Relaxed point defects in TiW3 (Immm)

Each is one defect in a periodic cell, named by the atoms that it adds and removes. Nearby atoms may have rearranged, and its site needn't be the most stable one. Unless it was free, the lattice is the bulk crystal's, which may come from another functional.

One Ti vacancy (Ti11W36), relaxed in r2SCAN:
47
Lattice="3.159 8.896 0 9.477 0 0 0 4.448 -9.0162" pbc="T T T"
W 4.725 6.692 -9.015
W 3.2 11.107 -6.856
W 3.152 6.669 -6.833
W 6.311 6.668 -6.824
W 9.47 6.692 -6.811
W 6.28 11.115 -6.849
W 9.475 11.123 -6.805
W 4.716 4.44 -6.715
W 7.899 4.445 -6.729
W 1.555 4.455 -6.728
W 4.735 8.883 -6.691
W 7.882 8.905 -6.715
W 11.061 8.906 -6.725
Ti 4.729 2.225 -4.503
Ti 7.892 2.225 -4.505
W 3.152 4.447 -4.511
W 9.471 4.443 -4.52
W 6.317 4.453 -4.51
Ti 1.576 6.668 -4.516
Ti 4.733 6.675 -4.501
Ti 7.89 6.672 -4.516
W 3.148 8.893 -4.503
W 6.318 8.897 -4.506
W 9.474 8.898 -4.508
Ti 4.735 11.119 -4.513
W 4.736 4.437 -2.328
W 1.587 4.457 -2.296
W 7.88 4.456 -2.3
W 4.714 8.904 -2.294
W 7.877 8.888 -2.302
W 11.056 8.893 -2.293
W 3.149 2.222 -2.186
W 6.313 2.22 -2.193
W 9.47 2.242 -2.209
W 3.198 6.662 -2.165
W 6.284 6.667 -2.168
W 9.475 6.67 -2.214
Ti 6.303 0.001 -0.001
W 1.567 2.201 -0.003
W 7.893 2.213 -0.002
Ti 9.463 4.445 -0.001
Ti 3.215 4.519 0
Ti 6.274 4.533 0.001
W 7.907 6.673 -0.002
W 11.067 6.696 -0.003
Ti 6.25 8.804 -0.002
W 3.155 8.87 -0.002

One W vacancy (Ti12W35), relaxed in r2SCAN:
47
Lattice="3.159 8.896 0 9.477 0 0 0 4.448 -9.0162" pbc="T T T"
W 4.736 11.141 -9.015
W 3.121 6.673 -6.853
W 9.515 6.67 -6.854
W 6.318 6.674 -6.804
W 3.16 11.119 -6.831
W 6.321 11.117 -6.827
W 9.474 11.124 -6.829
W 1.58 4.435 -6.69
W 4.728 4.456 -6.715
W 7.906 4.454 -6.716
W 4.729 8.891 -6.716
W 7.91 8.887 -6.715
W 11.055 8.908 -6.69
Ti 1.58 2.225 -4.504
W 3.166 4.449 -4.507
W 6.318 4.448 -4.508
W 9.47 4.447 -4.509
Ti 1.579 6.671 -4.512
Ti 4.738 6.673 -4.505
Ti 7.898 6.671 -4.5
W 3.159 8.896 -4.508
W 6.322 8.902 -4.51
W 9.473 8.89 -4.507
Ti 7.897 11.121 -4.516
Ti 11.057 11.119 -4.511
W 4.73 4.442 -2.3
W 7.908 4.44 -2.302
W 1.579 4.461 -2.326
W 4.74 8.884 -2.326
W 7.885 8.905 -2.301
W 11.067 8.901 -2.3
W 3.121 2.226 -2.163
W 6.318 2.222 -2.213
W 9.515 2.223 -2.164
W 3.158 6.673 -2.185
W 6.321 6.668 -2.188
W 9.474 6.675 -2.189
Ti 6.314 0.001 0
Ti 0.053 0.08 0.001
Ti 3.11 0.089 0
W 4.746 2.227 0.001
W 7.89 2.221 -0.001
Ti 3.106 4.368 -0.001
Ti 6.322 4.447 0
Ti 9.526 4.359 0
W 7.898 6.672 0
W 11.059 6.651 -0.001
